Relaxed surfaces of Mg3Ca4 (I4/mmm)

Miller indices refer to the conventional cell with roughly a = 3.9 Å, c = 29.5 Å. A slab's termination, or an adsorbate's site, needn't be the most stable one. Unless it was free, the lattice is the bulk crystal's, which may come from another functional.

A (001) slab (4 Ca and 3 Mg atoms), relaxed in r2SCAN:
7
Lattice="3.9731 0 0 0 3.9731 0 0 0 26.9032" pbc="T T F"
Ca 0 0 7.559
Mg 1.987 1.987 9.501
Ca 0 0 11.469
Mg 1.987 1.987 13.452
Ca 0 0 15.434
Mg 1.987 1.987 17.402
Ca 0 0 19.344

A (107) slab (16 Ca and 12 Mg atoms), relaxed in r2SCAN with the first 14 atoms held:
28
Lattice="3.9731 0 0 -1.9866 20.2037 0 0 0 24.1345" pbc="T T F"
Ca 0 12.208 10.392
Mg 1.987 9.405 10.471
Mg 1.987 3.796 10.626
Ca 0 6.602 10.55
Ca 0 0.99 10.702
Mg 0 18.39 10.781
Ca 1.987 15.587 10.86
Ca 0 9.473 13.275
Ca 0 3.867 13.432
Mg 1.987 6.671 13.354
Mg 1.987 1.061 13.508
Ca 1.987 18.459 13.584
Ca 1.987 12.853 13.742
Mg 0 15.656 13.663
Ca 0 14.925 7.572
Ca 0 9.345 7.698
Mg 1.987 12.146 7.728
Ca 0 3.74 7.85
Mg 1.987 6.562 7.889
Mg 1.987 0.947 8.046
Ca 1.987 18.349 8.009
Mg 1.987 3.91 16.089
Ca 0 6.712 16.125
Mg 0 18.499 16.245
Ca 0 1.117 16.284
Mg 0 12.915 16.406
Ca 1.987 15.716 16.437
Ca 1.987 10.136 16.562

A (110) slab (16 Ca and 12 Mg atoms), relaxed in r2SCAN:
28
Lattice="5.6188 0 0 -2.8094 14.6566 0 0 0 23.4482" pbc="T T F"
Ca 2.809 2.001 7.443
Ca 0 12.655 7.443
Ca 2.809 5.987 7.567
Ca 0 8.67 7.567
Mg 0 0 7.703
Mg 0 3.97 7.698
Mg 2.809 10.687 7.698
Mg 2.809 0 10.141
Mg 2.809 3.935 10.197
Mg 0 10.722 10.197
Ca 0 1.969 10.395
Ca 0 5.945 10.364
Ca 2.809 8.712 10.364
Ca 2.809 12.688 10.395
Ca 2.809 1.969 13.053
Ca 2.809 5.945 13.084
Ca 0 8.712 13.084
Ca 0 12.688 13.053
Mg 0 0 13.307
Mg 0 3.935 13.252
Mg 2.809 10.722 13.252
Mg 2.809 0 15.746
Mg 2.809 3.97 15.75
Mg 0 10.687 15.75
Ca 0 5.987 15.881
Ca 2.809 8.67 15.881
Ca 0 2.001 16.006
Ca 2.809 12.655 16.006
